Relaxed structures from a DFT study of SiH3 adsorbed on Si-terminated tetragonal WSi2(112)

They can include metastable forms and reference structures, such as a clean host or a free molecule. Learned potentials proposed many of the starting structures, and made any amorphous part.

A slab (H3Si61W24), relaxed in rev-vdW-DF2 with the first 48 atoms held:
88
Lattice="12.8777 0 0 -3.2607 9.6582 0 0 0 25" pbc="T T F"
Si 3.079 3.092 6
Si 9.518 3.092 6
Si -0.154 6.311 6
Si 6.285 6.311 6
Si 3.051 9.531 6
Si 9.49 9.531 6
Si 5.51 2.3 6.67
Si 11.949 2.3 6.67
Si 2.276 5.519 6.67
Si 8.715 5.519 6.67
Si -0.957 8.739 6.67
Si 5.482 8.739 6.67
W 1.479 1.485 7.322
W 7.918 1.485 7.322
W 4.685 4.705 7.322
W 11.124 4.705 7.322
W 1.451 7.924 7.322
W 7.89 7.924 7.322
Si 3.887 0.671 7.973
Si 10.326 0.671 7.973
Si 0.654 3.89 7.973
Si 7.093 3.89 7.973
Si 3.86 7.109 7.973
Si 10.299 7.109 7.973
Si 3.085 3.098 8.643
Si 9.524 3.098 8.643
Si -0.148 6.317 8.643
Si 6.29 6.317 8.643
Si 3.057 9.537 8.643
Si 9.496 9.537 8.643
W 5.493 2.283 9.294
W 11.932 2.283 9.294
W 2.26 5.503 9.294
W 8.699 5.503 9.294
W -0.973 8.722 9.294
W 5.465 8.722 9.294
Si 1.462 1.468 9.946
Si 7.901 1.468 9.946
Si 4.668 4.688 9.946
Si 11.107 4.688 9.946
Si 1.435 7.907 9.946
Si 7.874 7.907 9.946
Si 3.893 0.676 10.616
Si 10.332 0.676 10.616
Si 0.66 3.896 10.616
Si 7.099 3.896 10.616
Si 3.866 7.115 10.616
Si 10.304 7.115 10.616
W 3.078 3.09 11.274
W 9.524 3.087 11.262
W -0.154 6.309 11.27
W 6.279 6.315 11.267
W 3.052 9.531 11.274
W 9.487 9.529 11.271
Si 5.507 2.299 11.88
Si 11.94 2.3 11.879
Si 2.273 5.517 11.877
Si 8.717 5.518 11.875
Si -0.966 8.736 11.877
Si 5.474 8.739 11.877
Si 1.463 1.454 12.763
Si 7.897 1.469 12.78
Si 4.678 4.669 12.773
Si 11.108 4.674 12.767
Si 1.438 7.892 12.76
Si 7.873 7.892 12.753
W 3.91 0.698 13.171
W 10.35 0.7 13.179
W 0.687 3.921 13.178
W 7.123 3.917 13.158
W 3.89 7.143 13.186
W 10.327 7.141 13.184
Si 3.099 3.036 13.89
Si 9.521 3.053 13.881
Si -0.148 6.268 13.885
Si 6.29 6.258 13.885
Si 3.039 9.504 13.882
Si 9.494 9.487 13.887
Si -0.732 2.213 14.38
Si 2.477 5.427 14.375
Si 8.85 5.455 14.366
Si -0.748 8.657 14.372
Si 5.672 8.654 14.375
Si 5.706 2.204 14.492
Si 5.686 2.308 16.841
H 7.098 2.257 17.334
H 5.081 3.61 17.261
H 4.908 1.182 17.445

A slab (H3Si61W24), relaxed in rev-vdW-DF2 with the first 48 atoms held:
88
Lattice="12.8777 0 0 -3.2607 9.6582 0 0 0 25" pbc="T T F"
Si 3.079 3.092 6
Si 9.518 3.092 6
Si -0.154 6.311 6
Si 6.285 6.311 6
Si 3.051 9.531 6
Si 9.49 9.531 6
Si 5.51 2.3 6.67
Si 11.949 2.3 6.67
Si 2.276 5.519 6.67
Si 8.715 5.519 6.67
Si -0.957 8.739 6.67
Si 5.482 8.739 6.67
W 1.479 1.485 7.322
W 7.918 1.485 7.322
W 4.685 4.705 7.322
W 11.124 4.705 7.322
W 1.451 7.924 7.322
W 7.89 7.924 7.322
Si 3.887 0.671 7.973
Si 10.326 0.671 7.973
Si 0.654 3.89 7.973
Si 7.093 3.89 7.973
Si 3.86 7.109 7.973
Si 10.299 7.109 7.973
Si 3.085 3.098 8.643
Si 9.524 3.098 8.643
Si -0.148 6.317 8.643
Si 6.29 6.317 8.643
Si 3.057 9.537 8.643
Si 9.496 9.537 8.643
W 5.493 2.283 9.294
W 11.932 2.283 9.294
W 2.26 5.503 9.294
W 8.699 5.503 9.294
W -0.973 8.722 9.294
W 5.465 8.722 9.294
Si 1.462 1.468 9.946
Si 7.901 1.468 9.946
Si 4.668 4.688 9.946
Si 11.107 4.688 9.946
Si 1.435 7.907 9.946
Si 7.874 7.907 9.946
Si 3.893 0.676 10.616
Si 10.332 0.676 10.616
Si 0.66 3.896 10.616
Si 7.099 3.896 10.616
Si 3.866 7.115 10.616
Si 10.304 7.115 10.616
W 3.074 3.09 11.278
W 9.518 3.092 11.268
W -0.15 6.306 11.266
W 6.284 6.302 11.263
W 3.052 9.535 11.278
W 9.485 9.529 11.273
Si 5.508 2.302 11.887
Si 11.94 2.293 11.876
Si 2.269 5.521 11.877
Si -0.959 8.739 11.871
Si 5.477 8.741 11.876
Si 8.699 5.505 11.96
Si 11.134 4.697 12.689
Si 1.463 1.444 12.752
Si 7.899 1.458 12.783
Si 4.666 4.668 12.765
Si 1.435 7.891 12.771
Si 7.886 7.881 12.759
W 3.904 0.7 13.163
W 10.356 0.703 13.187
W 0.677 3.921 13.183
W 7.099 3.909 13.23
W 3.885 7.145 13.178
W 10.344 7.14 13.171
Si 3.092 3.03 13.895
Si 9.527 3.052 13.858
Si -0.151 6.26 13.889
Si 6.279 6.27 13.857
Si 3.037 9.502 13.887
Si 9.49 9.456 13.895
Si -0.757 8.658 14.347
Si -0.675 2.168 14.367
Si 2.5 5.416 14.372
Si 5.705 8.631 14.373
Si 5.68 2.188 14.519
Si 9.158 5.388 14.586
Si 7.507 4.253 15.764
H 5.55 2.15 16.022
H 8.126 3.145 16.572
H 6.535 4.989 16.641

A slab (H3Si61W24), relaxed in rev-vdW-DF2 with the first 48 atoms held:
88
Lattice="12.8777 0 0 -3.2607 9.6582 0 0 0 25" pbc="T T F"
Si 3.079 3.092 6
Si 9.518 3.092 6
Si -0.154 6.311 6
Si 6.285 6.311 6
Si 3.051 9.531 6
Si 9.49 9.531 6
Si 5.51 2.3 6.67
Si 11.949 2.3 6.67
Si 2.276 5.519 6.67
Si 8.715 5.519 6.67
Si -0.957 8.739 6.67
Si 5.482 8.739 6.67
W 1.479 1.485 7.322
W 7.918 1.485 7.322
W 4.685 4.705 7.322
W 11.124 4.705 7.322
W 1.451 7.924 7.322
W 7.89 7.924 7.322
Si 3.887 0.671 7.973
Si 10.326 0.671 7.973
Si 0.654 3.89 7.973
Si 7.093 3.89 7.973
Si 3.86 7.109 7.973
Si 10.299 7.109 7.973
Si 3.085 3.098 8.643
Si 9.524 3.098 8.643
Si -0.148 6.317 8.643
Si 6.29 6.317 8.643
Si 3.057 9.537 8.643
Si 9.496 9.537 8.643
W 5.493 2.283 9.294
W 11.932 2.283 9.294
W 2.26 5.503 9.294
W 8.699 5.503 9.294
W -0.973 8.722 9.294
W 5.465 8.722 9.294
Si 1.462 1.468 9.946
Si 7.901 1.468 9.946
Si 4.668 4.688 9.946
Si 11.107 4.688 9.946
Si 1.435 7.907 9.946
Si 7.874 7.907 9.946
Si 3.893 0.676 10.616
Si 10.332 0.676 10.616
Si 0.66 3.896 10.616
Si 7.099 3.896 10.616
Si 3.866 7.115 10.616
Si 10.304 7.115 10.616
W 3.074 3.09 11.278
W 9.518 3.091 11.268
W -0.15 6.306 11.266
W 6.284 6.302 11.263
W 3.052 9.535 11.278
W 9.485 9.529 11.273
Si 5.508 2.301 11.886
Si 11.94 2.293 11.875
Si 2.269 5.521 11.877
Si -0.959 8.739 11.871
Si 5.477 8.74 11.876
Si 8.698 5.505 11.96
Si 11.133 4.697 12.689
Si 1.463 1.444 12.752
Si 7.899 1.458 12.783
Si 4.666 4.668 12.766
Si 1.435 7.891 12.77
Si 7.886 7.882 12.76
W 3.904 0.7 13.163
W 10.356 0.703 13.187
W 0.677 3.922 13.184
W 7.099 3.909 13.23
W 3.885 7.145 13.177
W 10.344 7.139 13.171
Si 3.092 3.031 13.895
Si 9.527 3.052 13.858
Si -0.152 6.26 13.889
Si 6.279 6.271 13.858
Si 3.037 9.503 13.887
Si 9.49 9.455 13.896
Si -0.756 8.657 14.347
Si -0.674 2.167 14.367
Si 2.498 5.418 14.373
Si 5.702 8.634 14.374
Si 5.676 2.192 14.518
Si 9.156 5.388 14.585
Si 7.508 4.25 15.765
H 5.546 2.154 16.021
H 8.135 3.144 16.569
H 6.535 4.981 16.645
